Relaxed structures: amorphous SiO2/HfO2 with an oxide layer of 50% Sr and 50% Tc

Each slab has the added oxide between SiO2 below and HfO2 above. Learned potentials melted, quenched and relaxed it. DFT then relaxed only its middle, for up to 12 steps.

A slab (Hf24O114Si24Sr4Tc4), relaxed in r2SCAN:
170
Lattice="10.5 0 0 0 10.5 0 0 0 31" pbc="T T F"
O 3.919 6.022 5.445
O 6.755 5.609 5.455
O 9.316 6.219 5.462
O 10.026 8.776 5.461
O 8.464 3.611 5.629
O 1.366 6.71 5.628
O 8.96 0.891 5.844
Si 8.218 5.173 6.028
Si 10.4 7.28 6.029
O 2.693 2.35 6.142
Si 5.292 5.45 6.128
O 5.055 3.831 6.196
O 0.951 0.298 6.309
Si 9.948 10.167 6.311
Si 8.991 2.382 6.548
Si 2.692 6.386 6.479
O 4.995 1.237 6.836
Si 4.161 2.634 6.813
O 0.071 2.704 6.821
Si 1.38 1.749 6.907
O 3.12 7.67 7.373
O 5.299 9.043 7.447
O 5.401 6.365 7.495
O 2.547 5.173 7.572
O 8.339 5.241 7.647
O 10.437 7.407 7.66
O 9.418 9.768 7.81
O 8.08 2.36 7.902
Si 5.199 0.071 7.962
Si 4.609 7.704 8.03
O 3.86 3.095 8.336
O 1.715 1.569 8.471
O 6.625 0.3 8.67
Si 9.597 8.398 8.66
O 3.906 0.121 8.941
Si 3.162 4.442 8.9
O 8.208 7.57 8.929
Si 7.825 1.302 9.127
Si 8.342 5.941 9.088
Si 2.605 0.846 9.628
O 4.901 7.626 9.607
O 4.352 5.159 9.685
O 9.276 0.794 9.789
O 6.899 5.609 9.782
O 2.055 4.353 10.116
O 9.515 5.52 10.053
O 10.173 8.743 10.118
Si 5.463 6.186 10.232
O 1.409 0.007 10.339
O 7.323 2.286 10.299
Si 10.322 10.303 10.69
O 3.164 1.793 10.784
Sr 9.848 3.336 10.923
O 5.28 3.044 11.729
Si 6.687 2.289 11.791
Si 2.111 4.849 11.766
O 5.465 6.404 11.801
Si 3.833 2.422 12.114
O 2.722 6.315 12.11
Sr 10.04 6.921 12.052
O 0.585 4.789 12.208
O 9.941 10.393 12.198
O 6.472 0.759 12.305
O 7.806 3.179 12.564
O 2.927 3.664 12.565
O 4.616 9.248 12.718
Hf 4.294 7.337 13.073
O 4.074 1.279 13.236
O 8.101 7.733 13.205
Si 5.264 0.118 13.326
Sr 8.459 10.001 14.088
Si 7.893 3.686 14.176
O 7.83 5.31 14.165
Si 7.305 6.845 14.269
O 9.475 3.325 14.419
O 5.701 6.933 14.372
O 6.021 10.405 14.699
O 2.884 7.543 14.764
O 6.878 2.888 15.043
O 0.807 5.739 14.976
O 1.396 2.719 15.059
O 0.303 8.346 15.449
O 9.918 0.863 15.503
Si 10.271 2.445 15.49
O 3.562 4.524 15.494
Tc 1.45 7.124 15.678
O 7.836 7.541 15.731
Tc 2.771 3.186 16.118
O 3.826 1.873 16.195
Sr 6.194 1.351 16.689
O 10.188 2.773 17.041
O 9.263 5.712 17.289
O 1.793 6.808 17.358
Tc 7.955 6.757 17.391
O 6.525 5.93 17.607
Hf 9.976 0.83 17.695
O 2.252 3.54 17.701
O 8.102 0.102 17.881
O 1.072 10.271 17.961
O 7.564 2.857 18.179
O 8.25 7.931 18.589
O 5.451 1.001 19.224
O 5.611 4.059 19.349
O 5.756 8.635 19.336
O 10.487 1.727 19.469
O 0.441 4.832 19.526
O 0.419 8.238 19.519
O 2.66 1.341 19.646
Hf 1.603 6.555 19.572
Hf 6.971 10.165 19.573
O 8.065 4.887 19.684
Tc 7.229 3.339 19.782
Hf 1.853 9.893 19.813
O 2.992 5.105 19.933
O 2.978 8.035 19.852
Hf 1.82 3.17 19.97
O 7.695 1.551 20.255
O 8.643 9.936 20.807
Hf 4.413 1.265 20.936
Hf 4.706 8.413 20.95
Hf 4.631 4.698 21.046
Hf 9.529 1.388 21.149
Hf 9.676 5.006 21.101
Hf 9.74 8.304 21.118
O 3.414 10.051 21.206
O 3.385 3.054 21.299
O 8.595 3.285 21.33
O 8.663 6.706 21.272
O 5.404 6.538 21.439
O 0.626 10.143 21.443
O 5.974 3.082 21.48
O 0.789 6.571 21.496
O 5.938 10.114 21.5
O 0.622 3.077 21.56
O 4.763 1.339 23.171
O 10.013 1.344 23.169
O 4.766 4.84 23.171
O 10.016 4.846 23.17
O 4.768 8.345 23.174
O 10.02 8.338 23.172
O 2.038 1.339 23.364
O 7.287 1.34 23.368
O 2.041 4.84 23.367
O 7.291 4.841 23.365
O 2.046 8.339 23.365
O 7.293 8.338 23.367
Hf 0.924 3.09 23.652
Hf 6.173 3.091 23.655
Hf 0.926 6.591 23.655
Hf 6.177 6.59 23.656
Hf 0.926 10.088 23.651
Hf 6.174 10.088 23.656
Hf 3.509 1.338 24.754
Hf 8.758 1.34 24.753
Hf 3.509 4.837 24.755
Hf 8.761 4.84 24.755
Hf 3.512 8.338 24.756
Hf 8.763 8.339 24.755
O 4.8 3.089 25.123
O 10.051 3.092 25.121
O 4.803 6.587 25.125
O 10.054 6.59 25.127
O 4.803 10.091 25.129
O 10.053 10.092 25.119
O 2.36 3.087 25.181
O 7.61 3.092 25.182
O 2.362 6.59 25.185
O 7.613 6.589 25.184
O 2.361 10.088 25.181
O 7.612 10.088 25.182

A slab (Hf24O114Si24Sr4Tc4), relaxed in r2SCAN:
170
Lattice="10.5 0 0 0 10.5 0 0 0 31" pbc="T T F"
O 9.346 1.275 5.435
O 10.116 6.56 5.42
O 10.09 9.16 5.351
O 9.196 4.045 5.566
O 2.081 8.043 5.66
Si 0.441 7.893 5.932
O 7.469 5.895 6.101
Si 9.2 10.285 6.127
Si 9.087 5.543 6.212
O 7.614 9.796 6.223
O 4.703 9.292 6.251
O 5.853 1.203 6.417
Si 9.341 2.633 6.356
O 4.55 5.86 6.407
Si 3.198 8.731 6.732
Si 6.062 10.117 6.762
O 5.995 3.833 6.878
Si 6.083 5.442 6.874
O 8.076 2.392 7.335
O 0.166 2.857 7.258
O 2.293 9.936 7.327
Si 6.465 2.39 7.36
O 10.027 10.475 7.532
Si 3.392 6.002 7.609
O 0.282 7.858 7.574
O 1.754 5.787 7.675
O 9.614 5.577 7.788
O 3.493 7.612 7.885
Si 1.002 10.329 8.226
O 6.267 6.156 8.317
Si 0.398 6.431 8.384
O 6.15 9.936 8.379
O 3.85 4.76 8.578
O 1.461 1.271 8.808
Si 0.568 2.601 8.8
O 6.029 2.026 8.878
O 1.458 3.783 9.411
Si 6.288 0.568 9.555
O 9.715 2.413 9.65
O 0.865 9.49 9.622
Si 3.002 4.103 9.82
Si 6.724 6.071 9.855
O 0.159 6.537 9.982
O 7.817 0.529 10.142
O 8.053 6.995 10.063
O 3.693 2.764 10.327
O 7.026 4.561 10.396
O 5.165 0.508 10.698
Si 8.957 1.516 10.746
O 5.499 6.713 10.695
O 2.868 5.285 10.914
Si 9.41 7.051 10.934
Si 0.389 9.69 11.148
Si 4.458 1.815 11.438
O 9.81 8.528 11.448
O 10.138 0.613 11.47
O 8.293 2.585 11.758
Si 7.029 3.623 11.75
O 5.694 2.773 11.933
O 1.688 9.594 12.149
Si 5.204 7.064 12.24
O 9.133 6.225 12.322
O 4.261 8.414 12.259
Si 2.753 5.597 12.491
O 3.478 1.355 12.564
O 2.023 7.099 12.722
Si 2.744 8.567 12.809
O 7.19 4.605 13.019
O 4.297 5.91 12.964
O 6.642 7.185 12.978
O 1.827 4.603 13.285
Si 7.792 6.072 13.355
Sr 1.708 2.208 13.71
O 2.939 8.927 14.437
Sr 0.28 6.146 14.471
O 8.352 6.193 14.82
O 10.416 8.661 14.768
O 3.63 3.243 14.889
O 10.211 3.473 14.986
O 1.161 0.505 15.602
O 5.157 7.464 15.6
O 2.571 6.545 15.914
Tc 3.563 7.923 15.852
Tc 10.453 9.853 16.01
O 8.966 0.192 16.084
O 5.692 1.894 16.163
Tc 4.68 3.275 16.232
O 5.6 4.713 16.232
Tc 9.726 3.786 16.618
O 8.074 3.429 16.868
O 10.031 5.459 16.871
Sr 7.435 6.361 17.152
O 3.49 8.746 17.329
O 0.288 9.048 17.484
O 3.691 3.203 17.641
O 0.22 2.84 17.652
O 7.151 8.573 17.73
Sr 7.036 0.432 17.753
O 5.62 1.94 19.392
O 5.364 7.219 19.446
O 8.961 7.206 19.385
O 8.825 1.951 19.468
O 8.89 4.457 19.487
O 1.939 7.264 19.455
O 5.425 9.766 19.523
O 8.911 9.754 19.531
O 1.942 2.001 19.558
O 5.502 4.449 19.555
O 1.924 4.45 19.574
O 1.947 9.725 19.586
Hf 3.675 3.194 19.847
Hf 7.17 8.419 19.751
Hf 0.185 8.45 19.822
Hf 0.21 3.135 19.899
Hf 3.671 8.431 19.871
Hf 7.199 3.181 20.002
Hf 1.955 0.59 21.039
Hf 1.924 5.864 21.009
Hf 5.42 5.859 21.019
Hf 8.943 5.856 20.995
Hf 5.465 0.585 21.053
Hf 8.915 0.568 21.061
O 3.754 1.729 21.241
O 7.189 6.935 21.201
O 0.173 6.99 21.249
O 0.156 1.707 21.296
O 3.666 6.991 21.304
O 7.186 1.747 21.415
O 0.153 4.449 21.473
O 3.694 4.457 21.467
O 7.21 4.463 21.538
O 0.166 9.684 21.472
O 3.707 9.699 21.496
O 7.18 9.706 21.474
O 5.443 0.348 23.178
O 1.931 0.353 23.174
O 8.943 0.353 23.175
O 1.926 5.601 23.171
O 5.442 5.598 23.172
O 8.93 5.603 23.174
O 1.931 3.077 23.364
O 5.434 3.072 23.362
O 8.932 3.076 23.366
O 1.937 8.328 23.36
O 5.439 8.325 23.366
O 8.938 8.326 23.371
Hf 0.181 4.196 23.655
Hf 3.683 4.191 23.652
Hf 7.183 4.195 23.657
Hf 0.187 9.448 23.657
Hf 3.688 9.444 23.657
Hf 7.19 9.443 23.66
Hf 1.932 1.611 24.756
Hf 5.435 1.61 24.757
Hf 8.935 1.61 24.757
Hf 1.934 6.861 24.751
Hf 5.437 6.857 24.754
Hf 8.936 6.858 24.758
O 0.188 0.319 25.131
O 3.685 0.319 25.124
O 7.191 0.32 25.129
O 0.181 5.569 25.126
O 3.684 5.568 25.116
O 7.185 5.568 25.13
O 0.182 2.762 25.184
O 3.684 2.76 25.182
O 7.181 2.761 25.186
O 0.19 8.011 25.184
O 3.685 8.008 25.182
O 7.185 8.01 25.188

A slab (Hf24O114Si24Sr4Tc4), relaxed in r2SCAN:
170
Lattice="10.5 0 0 0 10.5 0 0 0 31" pbc="T T F"
O 8.869 8.301 5.411
O 10.175 5.834 5.532
O 0.759 0.532 5.668
O 0.396 3.266 5.714
O 6.502 7.397 5.658
O 6.655 10.052 5.661
O 6.299 2.237 5.797
O 8.28 4 5.812
O 0.887 8.255 5.973
Si 10.03 7.358 6.099
Si 7.415 8.677 6.055
Si 9.808 4.388 6.207
O 5.803 4.938 6.21
Si 6.811 3.659 6.404
Si 0.844 1.93 6.519
Si 6.358 0.833 6.642
Si 0.954 9.727 6.654
Si 6.037 6.415 6.853
O 2.39 1.992 7.082
O 2.43 9.941 7.322
O 4.859 0.7 7.358
O 7.738 0.859 7.541
O 4.779 7.23 7.495
O 10.222 1.77 7.719
O 9.678 7.114 7.662
O 7.6 8.695 7.698
O 10.159 9.803 7.676
Si 3.263 0.778 7.793
O 9.866 4.404 7.821
O 6.827 3.411 8.001
O 7.197 6.24 8.012
Si 9.21 0.554 8.188
Si 8.287 7.394 8.43
O 2.878 5.903 8.563
O 4.265 3.652 8.819
Si 3.914 7.117 8.838
O 1.527 3.825 9.249
Si 5.819 3.317 9.274
Si 10.456 4.28 9.314
O 3.028 0.869 9.371
Si 2.982 4.497 9.374
O 3.06 8.345 9.415
O 9.174 0.57 9.825
O 5.729 1.85 9.983
O 8.638 7.674 9.964
O 9.651 3.139 10.108
O 4.915 6.672 10.06
O 10.226 5.602 10.206
O 6.41 4.29 10.433
O 0.778 7.878 10.687
Si 9.871 1.714 10.792
Si 2.435 0.779 10.868
O 3.299 4.81 10.947
Si 9.887 7.044 10.873
Si 2.32 8.275 10.877
O 0.946 1.391 11.002
Si 4.209 6.082 11.415
O 2.376 9.771 11.434
Si 5.222 1.518 11.507
O 3.575 1.521 11.736
O 3.174 7.27 11.867
O 5.83 0.198 12.123
Si 6.28 4.215 12.06
O 9.041 1.728 12.184
O 9.34 7.194 12.348
O 5.531 2.835 12.441
O 5.36 5.543 12.439
Sr 7.962 9.507 12.648
O 7.71 4.117 12.802
Si 8.71 2.871 13.389
O 9.927 3.655 13.975
O 2.185 10.256 14.124
Sr 4.554 0.343 14.319
Sr 9.587 5.955 14.335
O 9.951 9.804 14.271
O 7.836 1.94 14.383
O 1.206 7.669 14.399
O 6.894 9.982 14.733
O 7.392 7.417 14.919
Tc 0.979 9.296 14.867
O 4.72 8.472 15.247
O 2.174 3.549 15.27
Si 7.418 0.812 15.483
Tc 6.175 7.971 16.015
O 6.029 1.398 16.148
O 9.824 7.602 16.431
O 8.588 0.517 16.522
O 3.322 1.353 16.602
O 0.677 1.648 16.594
O 1.198 9.496 16.57
Tc 2.056 2.709 16.704
O 5.753 6.567 16.826
O 1.678 6.363 16.926
O 6.551 9.057 17.402
Tc 0.257 6.877 17.679
Hf 5.069 2.007 17.753
O 3.598 3.418 17.814
O 1.298 3.779 17.915
Hf 9.711 0.923 18.077
O 9.672 5.572 18.086
O 6.334 3.329 18.322
O 9.436 2.753 18.394
O 0.593 8.062 18.904
O 5.002 0.569 19.192
Sr 2.744 9.458 19.174
O 0.822 0.523 19.305
O 8.158 0.312 19.372
Hf 6.562 9.358 19.49
Hf 2.829 4.337 19.575
O 4.563 5.536 19.602
O 1.199 5.644 19.569
Hf 10.097 4.107 19.71
O 7.577 7.81 19.912
O 8.123 4.842 19.986
O 4.919 8.393 19.998
Hf 6.187 4.202 20.057
O 4.273 3.043 20.356
O 1.474 3.14 20.441
O 9.643 2.551 21.012
Hf 0.94 1.332 21.124
Hf 4.785 1.319 21.144
O 2.661 7.939 21.094
Hf 8.2 1.228 21.194
O 6.589 2.546 21.189
Hf 8.314 6.511 21.19
Hf 1.031 6.822 21.239
Hf 4.385 6.819 21.156
O 9.854 7.766 21.342
O 2.899 0.501 21.433
O 6.405 10.44 21.504
O 10.015 5.236 21.621
O 2.887 5.372 21.611
O 6.287 5.7 21.634
O 9.865 0.129 21.721
O 1.125 1.285 23.283
O 4.628 1.28 23.283
O 8.133 1.284 23.287
O 1.129 6.536 23.295
O 4.631 6.531 23.292
O 8.136 6.533 23.291
O 1.132 4.008 23.491
O 4.628 4.004 23.481
O 8.133 4.007 23.486
O 1.133 9.255 23.483
O 4.633 9.254 23.477
O 8.137 9.256 23.481
Hf 2.881 5.122 23.779
Hf 6.381 5.122 23.772
Hf 9.883 5.125 23.78
Hf 2.883 10.371 23.763
Hf 6.385 10.371 23.766
Hf 9.884 10.375 23.769
Hf 1.13 2.533 24.873
Hf 4.629 2.533 24.868
Hf 8.131 2.536 24.873
Hf 1.133 7.789 24.878
Hf 4.634 7.787 24.873
Hf 8.135 7.787 24.874
O 2.878 1.24 25.234
O 6.38 1.24 25.239
O 9.881 1.242 25.244
O 2.883 6.494 25.249
O 6.386 6.491 25.244
O 2.882 3.682 25.306
O 6.377 3.682 25.296
O 9.88 3.684 25.305
O 9.882 6.495 25.253
O 2.886 8.936 25.297
O 6.384 8.934 25.295
O 9.884 8.938 25.301

A slab (Hf24O114Si24Sr4Tc4), relaxed in r2SCAN:
170
Lattice="10.5 0 0 0 10.5 0 0 0 31" pbc="T T F"
O 4.819 0.511 5.44
O 2.461 5.691 5.603
O 5.513 8.206 5.592
O 7.657 6.452 5.745
O 1.726 8.403 5.707
O 7.354 10.024 5.708
O 10.147 10.12 5.68
O 2.208 0.648 5.768
O 3.628 3.132 5.794
O 5.112 5.533 5.78
O 10.402 6.494 5.974
Si 5.764 9.775 6.035
Si 3.611 1.467 6.116
Si 3.704 4.766 6.206
Si 6.106 6.777 6.184
Si 1.471 6.856 6.241
Si 1.202 9.896 6.186
Si 8.765 9.824 6.524
Si 8.962 6.721 6.716
O 8.879 8.307 7.12
O 5.441 9.821 7.642
O 8.666 0.412 7.714
O 3.866 1.414 7.717
O 3.632 4.993 7.827
O 6.324 6.992 7.789
O 1.096 9.805 7.791
O 8.414 3.063 7.862
O 1.766 6.825 7.85
O 8.94 5.704 7.995
Si 5.03 0.634 8.534
Si 7.987 1.631 8.511
O 6.371 1.542 8.584
Si 3.048 6.274 8.672
O 0.512 1.516 8.799
Si 8.961 4.293 8.792
O 4.09 7.516 8.87
O 0.04 3.918 9.152
Si 0.789 10.467 9.205
Si 5.645 7.204 9.263
Si 0.781 2.701 9.848
O 4.485 0.128 9.923
O 10.159 9.599 9.959
O 8.479 1.599 10.105
O 8.055 4.439 10.106
O 5.805 5.771 10.12
O 1.976 0.222 10.248
O 2.241 3.307 10.211
O 2.912 5.828 10.216
O 6.109 8.454 10.152
O 5.913 3.052 10.87
Si 6.624 4.561 10.854
Si 3.331 0.146 11.086
Si 2.263 4.659 11.089
O 0.202 2.336 11.3
Si 9.594 9.258 11.455
Si 9.23 1.723 11.572
O 0.895 5.32 11.574
O 8.078 8.805 11.559
Si 6.494 9.094 11.637
O 6.339 0.335 11.716
O 3.891 1.592 11.771
Si 5.544 1.736 11.77
O 10.412 7.931 11.954
O 3.252 9.522 12.14
O 9.542 0.242 12.202
O 3.297 4.325 12.379
O 6.923 4.866 12.416
O 8.546 2.821 12.571
Si 0.184 6.423 12.576
O 5.781 8.371 12.831
O 9.332 5.597 12.913
Si 8.287 4.362 13.218
Sr 3.592 7.612 13.244
O 5.53 2.401 13.353
Tc 3.893 3.149 13.678
O 1.268 6.682 13.727
O 2.85 2.014 14.303
O 1.387 4.233 14.596
O 6.961 10.098 14.723
O 8.138 4.276 14.787
O 4.322 4.159 14.936
O 0.698 9.824 14.887
Tc 1.337 5.61 15.591
O 2.861 6.521 15.667
O 4.449 9.96 15.741
O 10.28 6.312 15.774
Tc 6.111 10.008 16.15
Sr 7.882 6.398 16.321
O 9.03 9.561 16.465
Tc 0.21 9.824 16.491
Sr 8.352 2.862 16.738
O 6.374 8.438 16.923
O 6.49 0.969 17.04
O 0.637 0.931 17.055
O 1.393 4.854 17.164
O 1.09 8.45 17.166
O 6.834 4.616 17.277
Sr 3.618 8.055 17.411
O 10.265 2.982 18.86
O 5.092 6.545 18.885
O 5.02 9.865 18.877
O 7.596 2.738 19.031
O 5.1 2.888 18.993
O 10.357 6.433 19.009
O 2.383 6.617 19.015
O 7.646 6.645 18.961
O 2.318 9.894 19.009
O 10.295 9.908 18.989
O 2.269 2.903 19.068
Hf 6.258 4.66 19.133
O 7.529 9.935 19.123
Hf 1.002 1.213 19.3
Hf 1.008 4.671 19.299
Hf 6.231 1.153 19.382
Hf 0.943 8.183 19.433
Hf 6.322 8.213 19.423
Hf 3.681 2.947 20.503
Hf 8.913 2.945 20.534
Hf 3.7 6.436 20.544
Hf 8.916 6.416 20.529
Hf 3.636 9.938 20.542
Hf 8.914 9.959 20.567
O 10.053 1.221 20.73
O 4.749 4.712 20.674
O 4.774 1.148 20.787
O 10.053 4.662 20.761
O 4.793 8.202 20.799
O 10.003 8.184 20.846
O 2.244 4.734 20.941
O 7.518 4.7 20.861
O 2.24 1.147 20.965
O 7.501 1.176 21.031
O 2.24 8.226 21.026
O 7.509 8.183 21.049
O 3.399 2.939 22.658
O 8.651 2.94 22.676
O 3.394 6.438 22.657
O 8.646 6.443 22.675
O 8.655 9.949 22.676
O 3.4 9.952 22.659
O 0.869 2.94 22.862
O 6.125 2.942 22.868
O 0.866 6.439 22.858
O 6.121 6.444 22.862
O 0.872 9.941 22.863
O 6.126 9.944 22.867
Hf 1.986 1.192 23.144
Hf 1.982 4.69 23.141
Hf 1.981 8.19 23.14
Hf 7.241 1.193 23.161
Hf 7.237 4.692 23.158
Hf 7.236 8.193 23.159
Hf 4.646 2.941 24.248
Hf 4.645 6.441 24.246
Hf 4.649 9.945 24.247
Hf 9.903 2.937 24.258
Hf 9.9 6.438 24.258
Hf 9.905 9.94 24.259
O 3.355 1.196 24.619
O 8.609 1.192 24.637
O 3.352 4.693 24.615
O 8.605 4.691 24.632
O 3.352 8.194 24.609
O 8.606 8.192 24.632
O 0.552 1.189 24.679
O 5.795 1.192 24.681
O 0.548 4.689 24.676
O 5.791 4.694 24.676
O 0.548 8.186 24.674
O 5.791 8.192 24.677

A slab (Hf24O114Si24Sr4Tc4), relaxed in r2SCAN:
170
Lattice="10.5 0 0 0 10.5 0 0 0 31" pbc="T T F"
O 3.032 5.545 5.398
O 1.016 7.548 5.432
O 3.666 2.724 5.474
O 10.329 9.98 5.623
O 8.821 7.913 5.699
O 6.169 8.656 5.823
O 4.324 0.111 5.859
O 1.853 0.997 6.006
O 9.912 2.078 6.119
O 6.963 6.157 6.063
Si 2.386 6.914 6.08
O 3.54 8.05 6.06
Si 10.304 8.427 6.101
Si 3.625 4.202 6.164
Si 3.38 1.358 6.326
Si 0.332 0.782 6.441
Si 7.364 7.682 6.366
Si 4.714 9.126 6.404
O 5.187 4.408 6.532
O 7.902 3.769 6.551
O 10.488 4.592 6.843
Si 6.7 4.818 6.909
Si 9.413 3.357 6.987
O 2.556 3.998 7.388
O 1.871 6.428 7.563
O 10.494 8.426 7.731
Si 1.29 4.928 7.799
O 3.558 1.579 7.933
O 0.295 0.471 8.045
O 7.48 7.823 7.966
O 4.841 9.188 8.005
O 9.469 2.91 8.547
O 6.757 5.049 8.52
Si 10.331 9.633 8.82
O 4.723 3.605 9.147
Si 4.157 2.115 9.305
O 0.95 4.531 9.31
Si 7.626 8.46 9.425
O 8.775 9.672 9.385
Si 4.877 9.816 9.514
O 5.278 0.952 9.653
Si 10.33 3.483 9.824
Si 5.668 4.766 9.777
O 6.334 9.23 10.033
O 0.851 9.265 9.965
O 3.541 9.534 10.285
O 3.019 2.253 10.384
O 4.583 5.815 10.454
O 7.993 7.326 10.499
O 9.276 4.364 10.613
O 0.445 2.269 10.713
O 6.664 4.27 10.959
O 2.562 7.527 11.129
Si 2.016 9.136 11.134
Sr 7.678 0.886 11.197
Si 1.89 1.768 11.405
Si 3.41 6.262 11.594
O 2.004 0.231 11.702
Si 8.118 4.348 11.718
O 2.409 5.043 12.049
Si 7.963 7.258 12.138
O 8.242 2.958 12.522
O 8.363 5.735 12.524
O 0.938 8.777 12.464
O 8.843 8.504 12.647
O 6.091 0.085 12.686
O 6.456 7.418 12.716
O 2.132 2.552 12.787
O 9.68 0.484 12.879
O 4.186 6.609 12.999
Si 10.125 9.429 13.082
Si 1.842 4.089 13.268
O 0.258 4.058 13.562
O 5.987 4.656 13.613
Hf 9.665 2.347 13.906
Tc 5.7 6.235 14.044
Tc 5.481 0.071 14.322
O 3.954 9.855 14.349
O 2.702 4.378 14.613
O 10.222 9.256 14.746
O 5.431 1.667 14.875
O 10.007 6.432 15.027
O 6.991 6.639 15.106
O 0.826 1.863 15.233
O 8.563 2.206 15.379
O 1.939 7.573 15.42
O 6.577 9.715 15.361
O 4.563 6.076 15.49
Tc 0.3 7.77 15.644
Si 3.487 4.849 15.935
O 4.511 3.764 16.568
O 1.912 10.342 16.738
Tc 1.087 1.338 16.855
Sr 7.402 0.822 17.102
O 2.636 5.469 17.113
O 10.354 7.963 17.285
O 4.462 0.819 17.445
Sr 6.604 5.207 17.449
O 10.052 1.147 17.547
O 2.104 2.461 17.696
Hf 4.376 2.635 18.291
O 2.745 8.234 18.279
O 6.398 2.688 18.426
O 5.581 7.084 18.512
Hf 3.321 10.103 18.577
Hf 3.386 6.461 18.762
O 7.674 9.897 19.338
O 4.529 4.547 19.378
O 1.497 10.39 19.427
O 7.961 4.854 19.499
O 1.531 5.813 19.657
Sr 0.414 8.124 19.691
O 4.863 9.512 19.735
O 3.807 1.448 19.907
Hf 6.502 8.231 19.886
Hf 7.32 3.063 20.175
O 8.861 1.903 20.299
O 8.572 7.53 20.259
O 1.189 2.569 20.698
O 3.757 6.93 20.667
Hf 8.177 0.222 21.087
Hf 1.259 4.481 21.061
Hf 1.28 0.691 21.216
O 6.435 1.555 21.2
Hf 8.188 5.874 21.226
Hf 4.827 0.335 21.279
Hf 4.777 5.437 21.276
O 6.359 6.802 21.312
O 10.087 10.029 21.575
O 6.621 4.306 21.712
O 9.887 4.733 21.727
O 6.502 9.552 21.73
O 3.095 4.388 21.831
O 2.946 10.126 21.78
O 1.249 0.465 23.402
O 4.757 0.467 23.397
O 8.259 0.461 23.406
O 1.246 5.713 23.402
O 4.755 5.712 23.398
O 8.251 5.712 23.402
O 1.25 3.188 23.591
O 4.753 3.191 23.591
O 8.25 3.184 23.591
O 1.254 8.441 23.594
O 4.758 8.442 23.582
O 8.26 8.437 23.594
Hf 3.001 4.308 23.884
Hf 6.504 4.309 23.886
Hf 9.999 4.307 23.884
Hf 3.007 9.56 23.88
Hf 6.511 9.56 23.88
Hf 10.007 9.56 23.891
Hf 1.252 1.724 24.983
Hf 4.754 1.725 24.981
Hf 8.252 1.723 24.987
Hf 1.251 6.974 24.983
Hf 4.754 6.977 24.976
Hf 8.253 6.972 24.984
O 3.008 0.436 25.348
O 6.504 0.436 25.35
O 3.002 5.688 25.348
O 10.007 0.435 25.363
O 3.001 2.877 25.411
O 6.502 2.877 25.415
O 10.001 2.876 25.412
O 6.504 5.686 25.354
O 10.001 5.683 25.354
O 3.007 8.127 25.405
O 6.502 8.128 25.406
O 10.004 8.125 25.419
